Relaxed structures: I4/mmm WSi2(001) on P41212 SiO2(100)

10 cells of WSi2(001) on 3 of SiO2(100), with [120] along [001]; the film is strained by +3.7% and −4.3% in the plane and +0.4% along its normal. The learned potential PET-MAD placed the film on the substrate, for up to three pairs of terminations. DFT then relaxed up to 6 Å on each side of the interface, with the rest of the substrate held and the rest of the film rigid, and the same atoms of each slab alone.

The interface (96 O, 108 Si and 30 W atoms), relaxed in r2SCAN+rVV10:
234
Lattice="0 6.8552 0 -14.861 0 0 0 0 44.8" pbc="T T F"
O -13.724 3.572 7.147
O -8.771 3.572 7.147
O -3.817 3.572 7.147
O -14.232 6.293 7.626
O -9.278 6.293 7.626
O -4.325 6.293 7.626
O -11.822 5.474 7.706
O -6.868 5.474 7.706
O -1.915 5.474 7.706
Si -13.369 4.84 7.909
Si -8.415 4.84 7.909
Si -3.462 4.84 7.909
Si -10.774 6.593 7.951
Si -5.82 6.593 7.951
Si -0.867 6.593 7.951
O -11.195 1.179 8.417
O -6.242 1.179 8.417
O -1.288 1.179 8.417
O -13.518 4.765 9.566
O -8.565 4.765 9.566
O -3.611 4.765 9.566
Si -11.424 1.758 9.942
Si -6.471 1.758 9.942
Si -1.517 1.758 9.942
O -12.955 2.177 10.139
O -8.001 2.177 10.139
O -3.048 2.177 10.139
O -10.469 3.012 10.226
O -5.515 3.012 10.226
O -0.561 3.012 10.226
Si -13.883 3.47 10.448
Si -8.929 3.47 10.448
Si -3.976 3.47 10.448
O -11.065 0.462 10.851
O -6.112 0.462 10.851
O -1.158 0.462 10.851
O -13.687 3.877 11.998
O -8.733 3.877 11.998
O -3.779 3.877 11.998
Si -10.872 0 12.393
Si -5.918 0 12.393
Si -0.964 0 12.393
O -14.292 6.405 12.604
O -9.338 6.405 12.604
O -4.385 6.405 12.604
O -11.815 5.591 12.732
O -6.862 5.591 12.732
O -1.908 5.591 12.732
Si -13.348 5.141 12.942
Si -8.395 5.141 12.942
Si -3.441 5.141 12.942
O -11.21 1.264 13.337
O -6.256 1.264 13.337
O -1.302 1.264 13.337
O -13.559 4.691 14.475
O -8.605 4.691 14.475
O -3.651 4.691 14.475
Si -11.42 1.714 14.87
Si -6.466 1.714 14.87
Si -1.513 1.714 14.87
O -12.953 2.164 15.08
O -7.999 2.164 15.08
O -3.046 2.164 15.08
O -10.476 2.978 15.209
O -5.523 2.978 15.209
O -0.569 2.978 15.209
Si -13.897 3.428 15.418
Si -8.943 3.428 15.418
Si -3.989 3.428 15.418
O -11.082 0.45 15.814
O -6.128 0.45 15.814
O -1.174 0.45 15.814
O -13.687 3.877 16.952
O -8.733 3.877 16.952
O -3.779 3.877 16.952
Si -10.872 0 17.347
Si -5.918 0 17.347
Si -0.964 0 17.347
O -14.292 6.405 17.557
O -9.338 6.405 17.557
O -4.385 6.405 17.557
O -11.815 5.591 17.685
O -6.862 5.591 17.685
O -1.908 5.591 17.685
Si -13.348 5.141 17.895
Si -8.395 5.141 17.895
Si -3.441 5.141 17.895
O -11.21 1.264 18.291
O -6.256 1.264 18.291
O -1.302 1.264 18.291
O -13.559 4.691 19.429
O -8.605 4.691 19.429
O -3.651 4.691 19.429
Si -11.42 1.714 19.824
Si -6.466 1.714 19.824
Si -1.513 1.714 19.824
O -12.953 2.164 20.034
O -7.999 2.164 20.034
O -3.046 2.164 20.034
O -10.476 2.978 20.162
O -5.523 2.978 20.162
O -0.569 2.978 20.162
Si -13.897 3.428 20.372
Si -8.943 3.428 20.372
Si -3.989 3.428 20.372
O -6.257 0.38 20.668
O -11.153 0.426 20.785
O -1.017 0.522 20.817
O -13.752 3.812 21.924
O -3.716 3.841 21.907
O -8.7 3.938 21.887
O -4.296 6.376 21.993
Si -5.83 6.832 22.156
Si -10.973 6.735 22.297
Si -0.845 6.851 22.338
O -1.808 5.571 22.465
O -9.402 6.428 22.521
Si -3.368 5.24 22.635
O -11.812 5.39 22.651
O -6.853 5.701 22.676
Si -8.385 5.207 22.849
O -14.238 6.298 22.753
Si -13.341 4.955 22.969
O -5.821 1.276 23.087
O -11.536 1.032 23.294
O -1.226 1.224 23.338
O -3.666 5.22 24.214
Si -6.258 2.058 24.41
O -7.87 2.182 24.361
O -5.58 3.525 24.433
O -13.517 4.261 24.442
O -8.599 4.732 24.378
O -3.06 2.727 24.586
Si -1.812 1.742 24.74
O -10.421 2.906 24.684
Si -11.262 1.541 24.787
Si -4.114 3.909 25.045
Si -8.864 3.28 25.06
O -12.775 1.88 25.511
O -0.623 2.683 25.52
O -10.499 0.408 25.651
O -2.204 0.491 25.673
O -5.672 1.301 25.711
Si -13.833 3.35 25.762
Si -10.143 0.242 27.296
Si -2.461 0.228 27.305
Si -5.606 1.551 27.345
Si -8.571 3.101 27.331
Si -4.104 4.346 27.31
Si -6.987 5.728 27.312
Si -14.572 5.862 27.26
Si -12.865 1.498 27.393
Si -1.148 2.985 27.398
Si -11.384 4.396 27.396
W -13.754 3.66 28.239
W -7.834 0.939 28.594
W -3.324 2.281 28.613
W -6.301 3.678 28.609
W -0.314 0.953 28.693
W -10.751 2.311 28.672
W -1.875 5.047 28.651
W -9.293 5.082 28.698
W -12.268 6.391 28.704
W -4.716 6.421 28.671
Si -10.048 0.265 29.945
Si -2.548 0.253 29.934
Si -5.574 1.615 29.92
Si -12.974 1.662 29.933
Si -8.531 2.997 29.918
Si -1.113 2.993 29.928
Si -4.069 4.342 29.913
Si -11.439 4.369 29.929
Si -14.479 5.679 29.867
Si -7.03 5.75 29.877
Si -7.792 0.933 31.218
Si -0.34 0.926 31.23
Si -10.754 2.306 31.244
Si -3.326 2.3 31.227
Si -6.298 3.681 31.225
Si -9.264 5.054 31.235
Si -1.837 5.054 31.233
Si -12.255 6.424 31.237
Si -4.801 6.417 31.226
Si -13.726 3.684 31.253
W -10.009 0.251 32.532
W -2.579 0.251 32.532
W -12.982 1.622 32.532
W -5.551 1.622 32.532
W -8.523 2.993 32.532
W -1.093 2.993 32.532
W -11.496 4.364 32.532
W -4.065 4.364 32.532
W -14.468 5.735 32.532
W -7.037 5.735 32.532
Si -7.78 0.935 33.83
Si -0.349 0.935 33.83
Si -10.752 2.306 33.83
Si -3.322 2.306 33.83
Si -13.724 3.677 33.83
Si -6.294 3.677 33.83
Si -9.266 5.048 33.83
Si -1.836 5.048 33.83
Si -12.238 6.419 33.83
Si -4.808 6.419 33.83
Si -10.009 0.25 35.138
Si -2.578 0.25 35.138
Si -12.981 1.621 35.138
Si -5.551 1.621 35.138
Si -8.523 2.992 35.138
Si -1.092 2.992 35.138
Si -11.495 4.363 35.138
Si -4.064 4.363 35.138
Si -14.467 5.734 35.138
Si -7.037 5.734 35.138
W -7.779 0.936 36.384
W -0.349 0.936 36.384
W -10.751 2.307 36.384
W -3.321 2.307 36.384
W -13.724 3.678 36.384
W -6.293 3.678 36.384
W -9.265 5.049 36.384
W -1.835 5.049 36.384
W -12.238 6.42 36.384
W -4.807 6.42 36.384
Si -10.003 0.252 37.684
Si -2.572 0.252 37.684
Si -12.975 1.623 37.684
Si -5.545 1.623 37.684
Si -8.517 2.994 37.684
Si -1.086 2.994 37.684
Si -11.489 4.365 37.684
Si -4.059 4.365 37.684
Si -14.461 5.737 37.684
Si -7.031 5.737 37.684

The strained slab of I4/mmm WSi2(001) alone (60 Si and 30 W atoms), relaxed in r2SCAN+rVV10:
90
Lattice="0 6.8552 0 -14.861 0 0 0 0 24" pbc="T T F"
Si -10.03 0.204 6.864
Si -2.599 0.204 6.864
Si -13.002 1.575 6.864
Si -5.572 1.575 6.864
Si -8.544 2.946 6.864
Si -1.113 2.946 6.864
Si -11.516 4.317 6.864
Si -4.086 4.317 6.864
Si -14.488 5.688 6.864
Si -7.058 5.688 6.864
W -7.801 0.89 8.111
W -0.37 0.89 8.111
W -10.773 2.261 8.111
W -3.343 2.261 8.111
W -13.745 3.632 8.111
W -6.315 3.632 8.111
W -9.287 5.003 8.111
W -1.857 5.003 8.111
W -12.259 6.374 8.111
W -4.829 6.374 8.111
Si -10.03 0.204 9.394
Si -2.6 0.204 9.394
Si -13.002 1.575 9.394
Si -5.572 1.575 9.394
Si -8.544 2.946 9.394
Si -1.113 2.946 9.394
Si -11.516 4.317 9.394
Si -4.086 4.317 9.394
Si -14.488 5.688 9.394
Si -7.058 5.688 9.394
Si -7.802 0.889 10.699
Si -0.372 0.889 10.699
Si -10.774 2.26 10.699
Si -3.344 2.26 10.699
Si -13.746 3.631 10.699
Si -6.316 3.631 10.699
Si -9.288 5.002 10.699
Si -1.858 5.002 10.699
Si -12.26 6.373 10.699
Si -4.83 6.373 10.699
W -10.031 0.204 11.999
W -2.601 0.204 11.999
W -13.003 1.575 11.999
W -5.573 1.575 11.999
W -8.545 2.946 11.999
W -1.115 2.946 11.999
W -11.517 4.317 11.999
W -4.087 4.317 11.999
W -14.489 5.688 11.999
W -7.059 5.688 11.999
Si -7.802 0.888 13.297
Si -0.371 0.888 13.297
Si -10.774 2.259 13.297
Si -3.343 2.259 13.297
Si -13.746 3.63 13.297
Si -6.316 3.63 13.297
Si -9.288 5.001 13.297
Si -1.857 5.001 13.297
Si -12.26 6.372 13.297
Si -4.83 6.372 13.297
Si -10.031 0.202 14.604
Si -2.6 0.202 14.604
Si -13.003 1.573 14.604
Si -5.572 1.573 14.604
Si -8.545 2.944 14.604
Si -1.114 2.944 14.604
Si -11.517 4.316 14.604
Si -4.086 4.316 14.604
Si -14.489 5.687 14.604
Si -7.059 5.687 14.604
W -7.801 0.889 15.851
W -0.371 0.889 15.851
W -10.773 2.26 15.851
W -3.343 2.26 15.851
W -13.745 3.631 15.851
W -6.315 3.631 15.851
W -9.287 5.002 15.851
W -1.857 5.002 15.851
W -12.259 6.373 15.851
W -4.829 6.373 15.851
Si -10.025 0.205 17.151
Si -2.594 0.205 17.151
Si -12.997 1.576 17.151
Si -5.566 1.576 17.151
Si -8.539 2.947 17.151
Si -1.108 2.947 17.151
Si -11.511 4.318 17.151
Si -4.08 4.318 17.151
Si -14.483 5.689 17.151
Si -7.053 5.689 17.151

The interface (96 O, 108 Si and 30 W atoms), relaxed in r2SCAN+rVV10:
234
Lattice="0 6.8552 0 -14.861 0 0 0 0 46.08" pbc="T T F"
O -11.185 0.324 6.922
O -6.232 0.324 6.922
O -1.278 0.324 6.922
Si -10.905 0.175 8.399
Si -5.951 0.175 8.399
Si -0.997 0.175 8.399
O -14.288 6.581 8.869
O -9.335 6.581 8.869
O -4.381 6.581 8.869
O -11.733 5.717 9.181
O -6.78 5.717 9.181
O -1.826 5.717 9.181
O -11.212 1.395 9.469
O -6.258 1.395 9.469
O -1.304 1.395 9.469
Si -13.257 5.606 9.474
Si -8.303 5.606 9.474
Si -3.35 5.606 9.474
O -13.701 4.533 10.522
O -8.747 4.533 10.522
O -3.793 4.533 10.522
Si -11.48 1.703 11.007
Si -6.527 1.703 11.007
Si -1.573 1.703 11.007
O -13.046 2.079 11.242
O -8.092 2.079 11.242
O -3.138 2.079 11.242
O -10.587 2.967 11.487
O -5.633 2.967 11.487
O -0.68 2.967 11.487
Si -13.985 3.332 11.598
Si -9.031 3.332 11.598
Si -4.078 3.332 11.598
O -11.117 0.414 11.921
O -6.164 0.414 11.921
O -1.21 0.414 11.921
O -13.687 3.877 13.072
O -8.733 3.877 13.072
O -3.779 3.877 13.072
Si -10.872 0 13.467
Si -5.918 0 13.467
Si -0.964 0 13.467
O -14.292 6.405 13.678
O -9.338 6.405 13.678
O -4.385 6.405 13.678
O -11.815 5.591 13.806
O -6.862 5.591 13.806
O -1.908 5.591 13.806
Si -13.348 5.141 14.016
Si -8.395 5.141 14.016
Si -3.441 5.141 14.016
O -11.21 1.264 14.411
O -6.256 1.264 14.411
O -1.302 1.264 14.411
O -13.559 4.691 15.549
O -8.605 4.691 15.549
O -3.651 4.691 15.549
Si -11.42 1.714 15.944
Si -6.466 1.714 15.944
Si -1.513 1.714 15.944
O -12.953 2.164 16.154
O -7.999 2.164 16.154
O -3.046 2.164 16.154
O -10.476 2.978 16.282
O -5.523 2.978 16.282
O -0.569 2.978 16.282
Si -13.897 3.428 16.492
Si -8.943 3.428 16.492
Si -3.989 3.428 16.492
O -11.082 0.45 16.888
O -6.128 0.45 16.888
O -1.174 0.45 16.888
O -13.687 3.877 18.026
O -8.733 3.877 18.026
O -3.779 3.877 18.026
Si -10.872 0 18.421
Si -5.918 0 18.421
Si -0.964 0 18.421
O -14.292 6.405 18.631
O -9.338 6.405 18.631
O -4.385 6.405 18.631
O -11.815 5.591 18.759
O -6.862 5.591 18.759
O -1.908 5.591 18.759
Si -13.348 5.141 18.969
Si -8.395 5.141 18.969
Si -3.441 5.141 18.969
O -11.21 1.264 19.365
O -6.256 1.264 19.365
O -1.302 1.264 19.365
O -13.559 4.691 20.503
O -8.605 4.691 20.503
O -3.651 4.691 20.503
Si -11.42 1.714 20.898
Si -6.466 1.714 20.898
Si -1.513 1.714 20.898
O -12.953 2.164 21.108
O -7.999 2.164 21.108
O -3.046 2.164 21.108
O -10.476 2.978 21.236
O -5.523 2.978 21.236
O -0.569 2.978 21.236
Si -13.897 3.428 21.446
Si -8.943 3.428 21.446
Si -3.989 3.428 21.446
O -1.213 0.605 22.019
O -5.964 0.655 22.013
O -11.13 0.635 22.087
O -13.577 3.973 22.912
O -3.782 3.679 22.999
O -8.804 3.873 22.975
O -6.731 5.414 23.076
O -1.681 5.283 23.256
Si -5.702 6.631 23.344
O -4.151 6.175 23.435
Si -1 6.739 23.439
O -9.236 6.449 23.463
Si -10.775 0.099 23.593
O -14.263 6.544 23.598
Si -8.221 5.214 23.657
Si -3.167 4.936 23.76
Si -13.335 5.239 23.884
O -11.792 5.712 23.879
O -5.997 0.36 24.821
O -1.75 0.532 24.767
O -10.877 1.116 24.867
O -8.03 4.915 25.213
O -2.995 4.385 25.26
O -13.855 4.64 25.274
O -7.587 2.174 25.455
O -4.967 2.545 25.72
O -0.136 2.076 25.763
O -9.913 3.337 25.88
Si -6.197 1.476 25.985
Si -8.313 3.53 25.967
Si -13.971 3.288 26.133
Si -10.957 2.117 26.189
O -12.488 2.673 26.188
Si -1.376 1.134 26.268
Si -3.813 3.486 26.298
O -2.659 2.391 26.956
O -7.555 3.808 27.345
O -4.449 4.596 27.268
O -14.705 3.915 27.408
Si -6.136 0.955 28.51
Si -1.506 6.743 28.516
Si -10.485 2.062 28.618
Si -13.412 0.884 28.807
Si -2.802 2.298 28.815
Si -4.46 5.066 28.847
Si -8.869 6.425 28.764
Si -7.417 3.677 28.937
Si -11.931 5.087 28.902
Si -0.077 3.656 28.976
W -3.774 0.316 30.016
W -8.212 1.609 30.082
W -12.639 2.986 30.105
W -5.223 2.969 30.128
W -9.668 4.334 30.086
W -2.276 4.437 30.095
W -14.21 5.755 30.139
W -6.631 5.756 30.125
W -11.182 0.225 30.163
W -0.767 1.643 30.202
Si -8.948 6.402 31.345
Si -13.386 0.941 31.388
Si -5.987 0.947 31.357
Si -10.449 2.317 31.368
Si -2.972 2.349 31.384
Si -7.442 3.683 31.415
Si -0.015 3.691 31.448
Si -11.934 5.028 31.397
Si -4.475 5.069 31.388
Si -1.515 6.436 31.367
Si -11.16 0.253 32.704
Si -3.747 0.27 32.698
Si -8.206 1.619 32.7
Si -0.774 1.626 32.72
Si -12.649 2.993 32.703
Si -5.226 2.997 32.697
Si -9.684 4.364 32.687
Si -2.255 4.382 32.694
Si -14.15 5.757 32.706
Si -6.708 5.752 32.698
W -13.401 0.944 34.006
W -5.97 0.944 34.006
W -10.428 2.315 34.006
W -2.998 2.315 34.006
W -7.456 3.686 34.006
W -0.026 3.686 34.006
W -11.915 5.057 34.006
W -4.484 5.057 34.006
W -8.942 6.428 34.006
W -1.512 6.428 34.006
Si -11.172 0.257 35.304
Si -3.741 0.257 35.304
Si -8.2 1.628 35.304
Si -0.769 1.628 35.304
Si -12.658 2.999 35.304
Si -5.228 2.999 35.304
Si -9.686 4.37 35.304
Si -2.255 4.37 35.304
Si -14.144 5.741 35.304
Si -6.714 5.741 35.304
Si -13.401 0.943 36.611
Si -5.971 0.943 36.611
Si -10.429 2.314 36.611
Si -2.998 2.314 36.611
Si -7.457 3.685 36.611
Si -0.026 3.685 36.611
Si -11.915 5.056 36.611
Si -4.485 5.056 36.611
Si -8.943 6.427 36.611
Si -1.512 6.427 36.611
W -11.172 0.258 37.858
W -3.742 0.258 37.858
W -8.2 1.629 37.858
W -0.77 1.629 37.858
W -12.659 3 37.858
W -5.228 3 37.858
W -9.686 4.372 37.858
W -2.256 4.372 37.858
W -14.145 5.742 37.858
W -6.714 5.742 37.858
Si -13.407 0.946 39.158
Si -5.977 0.946 39.158
Si -10.435 2.317 39.158
Si -3.004 2.317 39.158
Si -7.463 3.688 39.158
Si -0.032 3.688 39.158
Si -11.921 5.059 39.158
Si -4.49 5.059 39.158
Si -8.949 6.43 39.158
Si -1.518 6.43 39.158
